Relaxed structures from a DFT study of an adlayer of CH3C on Al-terminated θ-CuAl2(001)

They can include metastable forms and reference structures, such as a clean host or a free molecule. Learned potentials proposed many of the starting structures, and made any amorphous part.

A slab (Al64C24Cu24H36), relaxed in rev-vdW-DF2 with the first 48 atoms held:
148
Lattice="12.0884 0 0 0 12.0884 0 0 0 25" pbc="T T F"
Al 3.979 0.957 6
Al 10.023 0.957 6
Al 0.957 2.065 6
Al 7.001 2.065 6
Al 5.088 3.979 6
Al 11.132 3.979 6
Al 2.065 5.088 6
Al 8.11 5.088 6
Al 3.979 7.001 6
Al 10.023 7.001 6
Al 0.957 8.11 6
Al 7.001 8.11 6
Al 5.088 10.023 6
Al 11.132 10.023 6
Al 2.065 11.132 6
Al 8.11 11.132 6
Cu 0 0 7.218
Cu 6.044 0 7.218
Cu 3.022 3.022 7.218
Cu 9.066 3.022 7.218
Cu 0 6.044 7.218
Cu 6.044 6.044 7.218
Cu 3.022 9.066 7.218
Cu 9.066 9.066 7.218
Al 2.065 0.957 8.435
Al 8.11 0.957 8.435
Al 5.088 2.065 8.435
Al 11.132 2.065 8.435
Al 0.957 3.979 8.435
Al 7.001 3.979 8.435
Al 3.979 5.088 8.435
Al 10.023 5.088 8.435
Al 2.065 7.001 8.435
Al 8.11 7.001 8.435
Al 5.088 8.11 8.435
Al 11.132 8.11 8.435
Al 0.957 10.023 8.435
Al 7.001 10.023 8.435
Al 3.979 11.132 8.435
Al 10.023 11.132 8.435
Cu 0 0 9.653
Cu 6.044 0 9.653
Cu 3.022 3.022 9.653
Cu 9.066 3.022 9.653
Cu 0 6.044 9.653
Cu 6.044 6.044 9.653
Cu 3.022 9.066 9.653
Cu 9.066 9.066 9.653
Al 9.954 0.937 10.646
Al 3.91 6.981 10.645
Al 3.974 0.862 10.784
Al 6.978 2.049 10.823
Al 11.137 3.943 10.757
Al 10.018 6.907 10.784
Al 0.934 8.093 10.823
Al 5.093 9.987 10.757
Al 1.065 1.98 10.905
Al 5.079 4.029 10.862
Al 2.081 4.934 10.927
Al 7.952 5.121 10.932
Al 7.109 8.024 10.906
Al 11.123 10.073 10.863
Al 8.126 10.978 10.927
Al 1.908 11.165 10.932
Cu 11.843 0.147 12.133
Cu 3.226 2.853 12.057
Cu 8.835 3.191 12.108
Cu 0.135 5.934 12.072
Cu 5.798 6.192 12.133
Cu 9.27 8.897 12.057
Cu 2.791 9.235 12.108
Cu 6.179 11.978 12.072
Al 9.383 0.983 13.233
Al 11.581 2.496 13.214
Al 3.341 7.027 13.234
Al 5.538 8.541 13.214
Al 5.259 1.884 13.361
Al 11.302 7.928 13.362
Al 4.358 4.464 13.605
Al 10.403 10.508 13.605
Al 1.981 1.47 13.665
Al 7.125 4.606 13.687
Al 9.955 4.964 13.697
Al 8.026 7.516 13.667
Al 1.083 10.649 13.686
Al 3.912 11.008 13.697
C 9.761 2.882 13.897
Al 1.375 4.677 13.862
C 3.717 8.928 13.897
Al 7.42 10.723 13.864
C 11.626 5.997 13.975
C 5.583 12.042 13.975
C 0.911 2.879 14.522
C 5.782 3.419 14.507
C 2.998 5.58 14.48
C 6.956 8.925 14.524
C 11.827 9.462 14.507
C 9.043 11.624 14.481
C 8.401 5.821 14.568
C 2.357 11.865 14.567
H 8.33 1.986 15.332
C 9.131 2.74 15.304
H 2.285 8.027 15.328
C 3.085 8.782 15.302
C 6.072 0.106 15.444
C 0.026 6.148 15.444
H 6.812 0.909 15.566
H 0.765 6.951 15.568
H 8.665 3.665 15.668
H 2.617 9.707 15.667
H 0.482 5.245 15.899
H 6.527 11.292 15.901
H 9.882 2.437 16.047
C 0.474 2.709 15.989
C 5.774 3.333 16.046
C 3.288 5.665 15.993
H 3.835 8.478 16.047
C 6.518 8.758 15.991
C 11.82 9.378 16.046
C 9.335 11.712 15.993
C 2.519 0.014 16.092
H 5.223 0.349 16.104
C 8.561 6.061 16.093
H 11.264 6.387 16.105
H 10.34 0.027 16.218
H 0.112 1.688 16.211
H 4.292 6.068 16.22
H 6.155 7.738 16.215
H 2.941 1.009 16.328
H 11.751 3.394 16.29
H 8.987 7.055 16.329
H 5.705 9.443 16.288
H 4.867 2.839 16.441
H 10.913 8.886 16.442
H 8.623 0.262 16.542
H 6.632 2.775 16.459
H 5.807 4.329 16.518
H 3.239 4.67 16.468
H 2.574 6.303 16.541
H 0.589 8.82 16.458
H 11.855 10.375 16.516
H 9.287 10.718 16.471
H 9.222 5.329 16.594
H 7.598 6.012 16.629
H 3.184 11.373 16.59
H 1.557 12.049 16.63
H 1.31 2.897 16.689
H 7.351 8.948 16.691

A slab (Al64C24Cu24H36), relaxed in rev-vdW-DF2 with the first 48 atoms held:
148
Lattice="12.0884 0 0 0 12.0884 0 0 0 25" pbc="T T F"
Al 3.979 0.957 6
Al 10.023 0.957 6
Al 0.957 2.065 6
Al 7.001 2.065 6
Al 5.088 3.979 6
Al 11.132 3.979 6
Al 2.065 5.088 6
Al 8.11 5.088 6
Al 3.979 7.001 6
Al 10.023 7.001 6
Al 0.957 8.11 6
Al 7.001 8.11 6
Al 5.088 10.023 6
Al 11.132 10.023 6
Al 2.065 11.132 6
Al 8.11 11.132 6
Cu 0 0 7.218
Cu 6.044 0 7.218
Cu 3.022 3.022 7.218
Cu 9.066 3.022 7.218
Cu 0 6.044 7.218
Cu 6.044 6.044 7.218
Cu 3.022 9.066 7.218
Cu 9.066 9.066 7.218
Al 2.065 0.957 8.435
Al 8.11 0.957 8.435
Al 5.088 2.065 8.435
Al 11.132 2.065 8.435
Al 0.957 3.979 8.435
Al 7.001 3.979 8.435
Al 3.979 5.088 8.435
Al 10.023 5.088 8.435
Al 2.065 7.001 8.435
Al 8.11 7.001 8.435
Al 5.088 8.11 8.435
Al 11.132 8.11 8.435
Al 0.957 10.023 8.435
Al 7.001 10.023 8.435
Al 3.979 11.132 8.435
Al 10.023 11.132 8.435
Cu 0 0 9.653
Cu 6.044 0 9.653
Cu 3.022 3.022 9.653
Cu 9.066 3.022 9.653
Cu 0 6.044 9.653
Cu 6.044 6.044 9.653
Cu 3.022 9.066 9.653
Cu 9.066 9.066 9.653
Al 3.907 6.982 10.645
Al 9.954 0.937 10.655
Al 11.147 3.938 10.74
Al 3.973 0.859 10.781
Al 6.976 2.055 10.817
Al 10.018 6.905 10.787
Al 0.938 8.088 10.831
Al 5.093 9.992 10.761
Al 1.07 1.974 10.898
Al 5.079 4.033 10.863
Al 2.083 4.934 10.93
Al 7.952 5.121 10.932
Al 7.111 8.023 10.91
Al 11.123 10.069 10.861
Al 8.125 10.976 10.925
Al 1.907 11.161 10.93
Cu 11.852 0.138 12.132
Cu 3.229 2.853 12.05
Cu 8.823 3.196 12.117
Cu 0.131 5.924 12.074
Cu 5.789 6.194 12.133
Cu 9.268 8.894 12.064
Cu 2.802 9.238 12.107
Cu 6.184 11.993 12.066
Al 11.624 2.506 13.185
Al 3.341 7.033 13.236
Al 5.54 8.54 13.212
Al 9.4 0.99 13.255
Al 5.25 1.885 13.354
Al 11.306 7.922 13.363
Al 4.343 4.466 13.603
Al 10.42 10.509 13.603
Al 2.003 1.463 13.658
Al 7.103 4.594 13.677
Al 9.929 4.972 13.691
Al 8.024 7.515 13.686
Al 1.104 10.646 13.69
Al 3.944 11.007 13.709
Al 7.435 10.72 13.843
C 9.811 2.879 13.869
Al 1.373 4.681 13.871
C 3.722 8.931 13.902
C 11.608 5.988 13.977
C 5.612 12.046 13.975
C 0.939 2.872 14.519
C 5.76 3.415 14.511
C 2.991 5.589 14.484
C 6.952 8.934 14.526
C 11.843 9.459 14.504
C 9.056 11.617 14.484
C 8.37 5.8 14.58
C 2.382 11.863 14.565
H 2.278 8.02 15.318
C 3.074 8.781 15.3
C 6.146 0.185 15.418
C 9.354 2.869 15.352
H 6.925 0.96 15.463
H 8.258 2.884 15.454
C 12.076 6.114 15.456
H 0.716 6.923 15.608
H 2.593 9.702 15.657
H 9.724 1.982 15.882
H 9.733 3.724 15.934
H 0.446 5.206 15.901
H 6.575 11.381 15.914
C 0.527 2.655 15.988
C 3.273 5.675 15.998
C 6.47 8.82 15.983
C 11.827 9.369 16.042
C 9.314 11.67 16.003
C 2.584 0 16.088
H 5.326 0.505 16.083
C 5.732 3.343 16.051
C 8.406 6.043 16.108
H 11.212 6.331 16.108
H 3.817 8.486 16.055
H 0.155 1.631 16.18
H 4.278 6.075 16.23
H 6.032 7.832 16.215
H 5.695 9.562 16.248
H 2.986 1.004 16.323
H 11.82 3.335 16.335
H 10.334 12.011 16.261
H 4.797 2.896 16.437
H 9.007 6.929 16.39
H 10.911 8.887 16.432
H 8.62 0.248 16.542
H 6.552 2.746 16.483
H 5.807 4.34 16.515
H 3.218 4.681 16.474
H 7.402 6.221 16.525
H 2.558 6.315 16.541
H 0.585 8.799 16.459
H 11.871 10.364 16.517
H 9.203 10.672 16.465
H 3.287 11.373 16.555
H 1.38 2.805 16.675
H 8.819 5.197 16.685
H 7.297 8.966 16.701
H 1.642 11.999 16.655

A slab (Al64C24Cu24H36), relaxed in rev-vdW-DF2 with the first 48 atoms held:
148
Lattice="12.0884 0 0 0 12.0884 0 0 0 25" pbc="T T F"
Al 3.979 0.957 6
Al 10.023 0.957 6
Al 0.957 2.065 6
Al 7.001 2.065 6
Al 5.088 3.979 6
Al 11.132 3.979 6
Al 2.065 5.088 6
Al 8.11 5.088 6
Al 3.979 7.001 6
Al 10.023 7.001 6
Al 0.957 8.11 6
Al 7.001 8.11 6
Al 5.088 10.023 6
Al 11.132 10.023 6
Al 2.065 11.132 6
Al 8.11 11.132 6
Cu 0 0 7.218
Cu 6.044 0 7.218
Cu 3.022 3.022 7.218
Cu 9.066 3.022 7.218
Cu 0 6.044 7.218
Cu 6.044 6.044 7.218
Cu 3.022 9.066 7.218
Cu 9.066 9.066 7.218
Al 2.065 0.957 8.435
Al 8.11 0.957 8.435
Al 5.088 2.065 8.435
Al 11.132 2.065 8.435
Al 0.957 3.979 8.435
Al 7.001 3.979 8.435
Al 3.979 5.088 8.435
Al 10.023 5.088 8.435
Al 2.065 7.001 8.435
Al 8.11 7.001 8.435
Al 5.088 8.11 8.435
Al 11.132 8.11 8.435
Al 0.957 10.023 8.435
Al 7.001 10.023 8.435
Al 3.979 11.132 8.435
Al 10.023 11.132 8.435
Cu 0 0 9.653
Cu 6.044 0 9.653
Cu 3.022 3.022 9.653
Cu 9.066 3.022 9.653
Cu 0 6.044 9.653
Cu 6.044 6.044 9.653
Cu 3.022 9.066 9.653
Cu 9.066 9.066 9.653
Al 5.111 3.901 10.838
Al 11.155 3.901 10.839
Al 3.917 6.993 10.773
Al 9.96 6.993 10.773
Al 0.895 8.118 10.773
Al 6.939 8.118 10.773
Al 2.089 11.21 10.838
Al 8.133 11.21 10.838
Al 4.086 1.005 10.896
Al 10.13 1.006 10.896
Al 1.064 2.017 10.896
Al 7.108 2.017 10.896
Al 2.002 5.01 10.898
Al 8.046 5.01 10.898
Al 5.025 10.1 10.898
Al 11.069 10.1 10.898
Cu 0.083 0 12.08
Cu 6.127 0 12.08
Cu 3.105 3.022 12.08
Cu 9.149 3.022 12.08
Cu 5.983 5.923 12.07
Cu 12.028 5.924 12.07
Cu 2.961 9.188 12.07
Cu 9.005 9.188 12.07
Al 3.86 5.235 13.245
Al 9.903 5.236 13.244
Al 0.836 9.876 13.245
Al 6.881 9.875 13.244
Al 1.714 1.221 13.585
Al 7.758 1.221 13.586
Al 4.736 1.801 13.585
Al 10.781 1.802 13.585
Al 1.246 3.931 13.561
Al 7.288 3.931 13.561
Al 4.266 11.179 13.559
Al 10.31 11.18 13.56
Al 1.402 6.848 13.754
Al 7.447 6.848 13.754
Al 4.424 8.263 13.755
Al 10.467 8.264 13.754
C 5.33 6.517 13.942
C 11.373 6.519 13.941
C 2.307 8.594 13.941
C 8.352 8.593 13.942
C 3.371 0.596 14.48
C 9.416 0.598 14.48
C 0.349 2.426 14.481
C 6.393 2.426 14.48
C 2.34 5.28 14.499
C 8.384 5.279 14.499
C 5.361 9.831 14.499
C 11.405 9.832 14.499
C 5.616 6.156 15.441
C 11.661 6.159 15.441
C 2.592 8.957 15.441
C 8.636 8.957 15.441
H 5.787 5.084 15.628
H 11.829 5.087 15.629
H 2.763 10.029 15.627
H 8.807 10.029 15.626
H 0.442 6.68 15.895
H 6.484 6.678 15.898
H 3.46 8.435 15.898
H 9.503 8.435 15.9
C 3.269 0.588 16.022
C 9.316 0.589 16.022
C 0.247 2.436 16.022
C 6.293 2.435 16.022
C 2.586 5.164 16.014
C 8.633 5.16 16.013
C 5.606 9.952 16.013
C 11.651 9.952 16.014
H 4.764 6.457 16.067
H 10.81 6.465 16.066
H 1.74 8.656 16.065
H 7.782 8.657 16.065
H 3.356 4.411 16.268
H 9.404 4.406 16.264
H 0.331 10.707 16.266
H 6.375 10.706 16.266
H 0.067 1.425 16.427
H 6.113 1.423 16.427
H 3.082 1.599 16.425
H 9.13 1.6 16.426
H 5.461 3.06 16.398
H 11.504 3.062 16.397
H 2.442 12.045 16.398
H 8.488 12.048 16.399
H 4.187 0.231 16.514
H 10.233 0.23 16.514
H 1.162 2.801 16.514
H 7.208 2.8 16.513
H 2.91 6.109 16.484
H 8.96 6.104 16.484
H 5.931 9.008 16.486
H 11.977 9.008 16.486
H 1.679 4.863 16.562
H 7.727 4.859 16.562
H 4.699 10.254 16.56
H 10.744 10.252 16.561

A slab (Al64C26Cu24H39), relaxed in rev-vdW-DF2 with the first 48 atoms held:
153
Lattice="12.0884 0 0 0 12.0884 0 0 0 25" pbc="T T F"
Al 3.979 0.957 6
Al 10.023 0.957 6
Al 0.957 2.065 6
Al 7.001 2.065 6
Al 5.088 3.979 6
Al 11.132 3.979 6
Al 2.065 5.088 6
Al 8.11 5.088 6
Al 3.979 7.001 6
Al 10.023 7.001 6
Al 0.957 8.11 6
Al 7.001 8.11 6
Al 5.088 10.023 6
Al 11.132 10.023 6
Al 2.065 11.132 6
Al 8.11 11.132 6
Cu 0 0 7.218
Cu 6.044 0 7.218
Cu 3.022 3.022 7.218
Cu 9.066 3.022 7.218
Cu 0 6.044 7.218
Cu 6.044 6.044 7.218
Cu 3.022 9.066 7.218
Cu 9.066 9.066 7.218
Al 2.065 0.957 8.435
Al 8.11 0.957 8.435
Al 5.088 2.065 8.435
Al 11.132 2.065 8.435
Al 0.957 3.979 8.435
Al 7.001 3.979 8.435
Al 3.979 5.088 8.435
Al 10.023 5.088 8.435
Al 2.065 7.001 8.435
Al 8.11 7.001 8.435
Al 5.088 8.11 8.435
Al 11.132 8.11 8.435
Al 0.957 10.023 8.435
Al 7.001 10.023 8.435
Al 3.979 11.132 8.435
Al 10.023 11.132 8.435
Cu 0 0 9.653
Cu 6.044 0 9.653
Cu 3.022 3.022 9.653
Cu 9.066 3.022 9.653
Cu 0 6.044 9.653
Cu 6.044 6.044 9.653
Cu 3.022 9.066 9.653
Cu 9.066 9.066 9.653
Al 3.935 0.896 10.728
Al 5.064 3.95 10.742
Al 9.952 1.008 10.795
Al 0.916 2.13 10.796
Al 6.989 2.059 10.777
Al 8.224 5.153 10.757
Al 4.02 6.952 10.8
Al 0.964 8.139 10.802
Al 5.138 9.962 10.761
Al 11.089 10.008 10.81
Al 11.063 4.096 10.937
Al 2.047 5.019 10.923
Al 10.108 7.105 10.904
Al 1.963 11.067 10.856
Al 8.104 11.083 10.863
Al 7.105 8.036 10.998
Cu 0.081 6.207 12.039
Cu 3.007 9.076 12.038
Cu 11.905 11.978 12.027
Cu 6.24 5.894 12.074
Cu 9.134 9.119 12.069
Cu 6.117 12.045 12.054
Cu 2.939 2.882 12.238
Cu 8.999 3.154 12.157
Al 8.219 0.78 13.317
Al 1.62 1.043 13.281
Al 11.076 2.417 13.271
Al 6.256 3.502 13.303
Al 2.23 7.06 13.264
Al 4.311 0.883 13.466
Al 11.057 7.937 13.544
Al 1.325 10.425 13.505
Al 1.049 4.46 13.556
Al 10.417 5.173 13.602
Al 3.914 4.748 13.654
Al 5.398 7.553 13.744
Al 4.184 10.395 13.697
Al 10.563 10.788 13.73
Al 8.274 7.556 13.75
Al 7.374 10.243 13.812
C 11.836 0.731 13.864
C 7.955 2.661 13.857
C 4.431 2.776 13.934
C 3.612 8.451 13.93
C 5.685 5.524 13.956
C 5.762 11.513 13.98
C 2.747 11.758 14.266
C 11.95 9.476 14.443
C 11.537 3.846 14.512
C 2.347 5.548 14.517
C 8.876 11.392 14.489
C 9.822 6.743 14.604
C 6.846 8.526 14.654
C 5.942 0.159 15.337
C 8.531 2.921 15.254
C 6.368 5.363 15.337
C 11.677 0.518 15.385
H 6.787 0.865 15.353
C 4.009 3.014 15.423
H 8.841 3.965 15.43
H 7.366 5.824 15.404
C 3.308 8.808 15.432
H 9.417 2.307 15.482
H 2.948 2.785 15.619
H 6.504 4.309 15.644
H 2.265 9.082 15.637
H 5.069 0.75 15.66
H 11.759 11.561 15.72
H 10.714 0.883 15.76
H 4.158 4.047 15.793
C 2.673 11.908 15.829
H 0.361 1.063 15.945
H 3.93 9.626 15.855
H 7.789 2.683 16.042
C 11.757 3.72 16.019
C 2.393 5.74 16.038
C 11.96 9.157 15.964
C 8.841 11.445 16.046
H 4.615 2.409 16.119
H 5.757 5.807 16.144
C 9.797 6.608 16.137
H 3.544 7.948 16.073
H 2.468 0.849 16.162
H 0.379 8.205 16.206
C 6.679 8.605 16.191
H 6.101 11.529 16.157
H 0.552 3.105 16.275
H 1.882 11.285 16.271
H 3.601 11.608 16.341
H 3.38 6.068 16.416
H 1.66 6.486 16.394
H 10.941 9.059 16.371
H 8.784 0.38 16.457
H 10.902 3.259 16.544
H 11.921 4.699 16.495
H 9.235 5.724 16.488
H 6.023 9.437 16.508
H 7.983 10.91 16.48
H 9.728 10.982 16.508
H 2.163 4.809 16.579
H 10.809 6.512 16.564
H 9.336 7.479 16.633
H 6.236 7.699 16.641
H 0.37 9.925 16.583
H 7.637 8.758 16.716

A slab (Al64C26Cu24H39), relaxed in rev-vdW-DF2 with the first 48 atoms held:
153
Lattice="12.0884 0 0 0 12.0884 0 0 0 25" pbc="T T F"
Al 3.979 0.957 6
Al 10.023 0.957 6
Al 0.957 2.065 6
Al 7.001 2.065 6
Al 5.088 3.979 6
Al 11.132 3.979 6
Al 2.065 5.088 6
Al 8.11 5.088 6
Al 3.979 7.001 6
Al 10.023 7.001 6
Al 0.957 8.11 6
Al 7.001 8.11 6
Al 5.088 10.023 6
Al 11.132 10.023 6
Al 2.065 11.132 6
Al 8.11 11.132 6
Cu 0 0 7.218
Cu 6.044 0 7.218
Cu 3.022 3.022 7.218
Cu 9.066 3.022 7.218
Cu 0 6.044 7.218
Cu 6.044 6.044 7.218
Cu 3.022 9.066 7.218
Cu 9.066 9.066 7.218
Al 2.065 0.957 8.435
Al 8.11 0.957 8.435
Al 5.088 2.065 8.435
Al 11.132 2.065 8.435
Al 0.957 3.979 8.435
Al 7.001 3.979 8.435
Al 3.979 5.088 8.435
Al 10.023 5.088 8.435
Al 2.065 7.001 8.435
Al 8.11 7.001 8.435
Al 5.088 8.11 8.435
Al 11.132 8.11 8.435
Al 0.957 10.023 8.435
Al 7.001 10.023 8.435
Al 3.979 11.132 8.435
Al 10.023 11.132 8.435
Cu 0 0 9.653
Cu 6.044 0 9.653
Cu 3.022 3.022 9.653
Cu 9.066 3.022 9.653
Cu 0 6.044 9.653
Cu 6.044 6.044 9.653
Cu 3.022 9.066 9.653
Cu 9.066 9.066 9.653
Al 0.876 8.12 10.749
Al 3.988 0.899 10.759
Al 10.084 1.042 10.847
Al 6.961 2.105 10.752
Al 0.927 2.157 10.799
Al 3.921 6.951 10.769
Al 9.99 7 10.769
Al 7.02 8.116 10.759
Al 8.216 11.164 10.762
Al 5.03 4.042 10.914
Al 11.019 3.999 10.927
Al 8.079 5.061 10.927
Al 5.001 9.977 10.916
Al 11.156 10.144 10.939
Al 1.998 11.071 10.859
Al 2.01 4.991 10.956
Cu 0.049 0.165 12.024
Cu 6.22 11.806 12.032
Cu 3.095 2.909 12.076
Cu 8.95 2.972 12.06
Cu 12.046 6.002 12.085
Cu 6.104 6.115 12.12
Cu 2.89 8.997 12.08
Cu 9.201 9.194 12.079
Al 2.214 0.839 12.99
Al 8.078 0.948 13.239
Al 5.143 2.203 13.288
Al 7.055 9.55 13.302
Al 10.802 1.845 13.509
Al 8.034 6.665 13.595
Al 1.38 3.802 13.658
Al 1.699 6.661 13.728
Al 4.575 8.204 13.713
Al 10.877 8.37 13.703
Al 10.674 11.207 13.668
C 6.109 0.592 13.815
Al 7.454 3.963 13.776
Al 10.569 4.784 13.837
Al 4.402 4.88 13.838
C 8.711 8.485 13.924
Al 1.507 10.221 13.876
Al 4.6 11.202 13.857
C 5.553 6.543 13.964
C 11.673 6.598 13.956
C 2.56 8.396 13.986
C 2.763 11.719 14.424
C 9.573 0.536 14.458
C 11.745 3.269 14.454
C 5.689 3.549 14.583
C 2.573 5.082 14.568
C 8.78 5.128 14.623
C 5.582 9.659 14.583
C 11.775 9.91 14.617
C 6.419 0.327 15.308
C 6.125 6.501 15.39
C 8.914 8.957 15.396
C 11.94 6.413 15.492
C 2.755 8.644 15.53
H 9.03 10.048 15.498
H 7.08 11.554 15.454
H 6.899 7.26 15.617
H 6.541 5.528 15.661
C 2.655 0.243 15.845
H 6.917 1.193 15.762
H 0.018 5.369 15.797
H 3.189 9.622 15.779
H 5.524 0.153 15.938
H 0.714 6.981 15.894
H 9.786 8.511 15.907
C 9.485 0.628 15.992
H 3.223 1.186 15.96
C 11.896 2.916 15.963
H 3.395 7.882 16.014
H 8.056 8.669 16.02
H 1.613 0.49 16.115
H 0.144 1.878 16.126
C 5.663 3.27 16.1
C 2.754 5.027 16.112
H 5.33 6.7 16.131
H 11.077 6.772 16.076
H 1.795 8.589 16.068
C 5.674 9.599 16.132
C 8.896 5.269 16.166
C 11.809 9.981 16.172
H 9.064 1.593 16.333
H 4.945 2.483 16.395
H 10.473 0.545 16.471
H 6.64 2.961 16.512
H 10.948 3.013 16.519
H 0.545 3.546 16.49
H 2.999 4.009 16.463
H 3.574 5.673 16.477
H 8.957 6.316 16.515
H 6.643 9.936 16.53
H 0.532 10.629 16.545
H 8.855 11.935 16.451
H 9.792 4.765 16.565
H 5.495 8.607 16.572
H 4.929 10.257 16.612
H 10.883 10.385 16.61
H 3.019 11.653 16.64
H 5.373 4.163 16.681
H 8.044 4.825 16.708
H 1.866 5.337 16.686
H 11.963 9 16.657

A slab (Al64C26Cu24H39), relaxed in rev-vdW-DF2 with the first 48 atoms held:
153
Lattice="12.0884 0 0 0 12.0884 0 0 0 25" pbc="T T F"
Al 3.979 0.957 6
Al 10.023 0.957 6
Al 0.957 2.065 6
Al 7.001 2.065 6
Al 5.088 3.979 6
Al 11.132 3.979 6
Al 2.065 5.088 6
Al 8.11 5.088 6
Al 3.979 7.001 6
Al 10.023 7.001 6
Al 0.957 8.11 6
Al 7.001 8.11 6
Al 5.088 10.023 6
Al 11.132 10.023 6
Al 2.065 11.132 6
Al 8.11 11.132 6
Cu 0 0 7.218
Cu 6.044 0 7.218
Cu 3.022 3.022 7.218
Cu 9.066 3.022 7.218
Cu 0 6.044 7.218
Cu 6.044 6.044 7.218
Cu 3.022 9.066 7.218
Cu 9.066 9.066 7.218
Al 2.065 0.957 8.435
Al 8.11 0.957 8.435
Al 5.088 2.065 8.435
Al 11.132 2.065 8.435
Al 0.957 3.979 8.435
Al 7.001 3.979 8.435
Al 3.979 5.088 8.435
Al 10.023 5.088 8.435
Al 2.065 7.001 8.435
Al 8.11 7.001 8.435
Al 5.088 8.11 8.435
Al 11.132 8.11 8.435
Al 0.957 10.023 8.435
Al 7.001 10.023 8.435
Al 3.979 11.132 8.435
Al 10.023 11.132 8.435
Cu 0 0 9.653
Cu 6.044 0 9.653
Cu 3.022 3.022 9.653
Cu 9.066 3.022 9.653
Cu 0 6.044 9.653
Cu 6.044 6.044 9.653
Cu 3.022 9.066 9.653
Cu 9.066 9.066 9.653
Al 3.933 0.897 10.721
Al 5.064 3.955 10.743
Al 9.961 1.012 10.802
Al 0.918 2.133 10.796
Al 6.989 2.065 10.77
Al 8.223 5.156 10.758
Al 4.025 6.953 10.8
Al 0.952 8.143 10.792
Al 5.123 9.965 10.777
Al 11.081 10.016 10.817
Al 11.065 4.096 10.94
Al 2.046 5.022 10.915
Al 10.106 7.11 10.91
Al 1.968 11.06 10.858
Al 8.111 11.089 10.859
Al 7.104 8.043 10.989
Cu 0.076 6.21 12.041
Cu 2.989 9.049 12.045
Cu 11.934 11.978 12.023
Cu 6.128 12.05 12.048
Cu 6.24 5.913 12.078
Cu 9.123 9.128 12.071
Cu 2.943 2.878 12.235
Cu 9.001 3.155 12.152
Al 2.243 7.027 13.229
Al 8.204 0.789 13.329
Al 1.618 1.054 13.295
Al 11.056 2.42 13.29
Al 6.277 3.515 13.291
Al 4.314 0.887 13.451
Al 1.052 4.442 13.546
Al 11.045 7.958 13.548
Al 1.34 10.416 13.514
Al 10.427 5.191 13.613
Al 3.931 4.742 13.655
Al 4.215 10.398 13.686
Al 10.572 10.83 13.737
Al 5.368 7.561 13.77
Al 8.258 7.563 13.754
Al 7.384 10.256 13.814
C 11.82 0.73 13.858
C 7.969 2.675 13.86
C 4.458 2.777 13.916
C 5.694 5.535 13.959
C 3.603 8.492 13.963
C 5.779 11.545 13.972
C 2.762 11.769 14.261
C 11.936 9.498 14.442
C 11.539 3.854 14.518
C 2.355 5.531 14.509
C 8.879 11.409 14.498
C 9.812 6.758 14.606
C 6.831 8.542 14.646
C 5.96 0.174 15.337
H 6.774 0.917 15.347
C 8.547 2.938 15.254
C 6.375 5.383 15.343
C 11.744 0.534 15.392
C 4.063 3.013 15.412
H 8.861 3.981 15.428
H 7.361 5.866 15.417
C 2.969 8.617 15.384
H 9.433 2.32 15.482
H 3.011 2.761 15.631
H 6.534 4.331 15.644
H 2.156 7.908 15.576
H 2.53 9.598 15.609
H 5.067 0.717 15.685
H 11.821 11.578 15.729
H 10.807 0.922 15.811
H 4.196 4.05 15.775
C 2.775 11.867 15.832
H 0.465 1.071 15.91
H 7.807 2.702 16.045
C 11.749 3.739 16.028
C 2.387 5.662 16.037
C 11.926 9.193 15.966
H 4.701 2.428 16.096
H 5.748 5.808 16.148
C 9.767 6.644 16.142
H 6.167 11.54 16.141
C 8.864 11.491 16.055
H 2.809 0.811 16.212
H 0.26 8.205 16.218
H 3.732 8.433 16.161
C 6.594 8.652 16.171
H 0.549 3.136 16.294
H 1.886 11.411 16.291
H 3.64 11.35 16.287
H 8.783 0.431 16.447
H 3.304 6.146 16.423
H 1.539 6.253 16.427
H 10.903 9.188 16.377
H 5.855 9.436 16.429
H 10.896 3.272 16.549
H 2.316 4.686 16.539
H 11.898 4.722 16.5
H 9.212 5.757 16.497
H 8.026 10.941 16.511
H 9.769 11.063 16.515
H 10.774 6.567 16.584
H 9.287 7.517 16.617
H 6.211 7.723 16.631
H 0.41 9.917 16.573
H 7.512 8.9 16.731
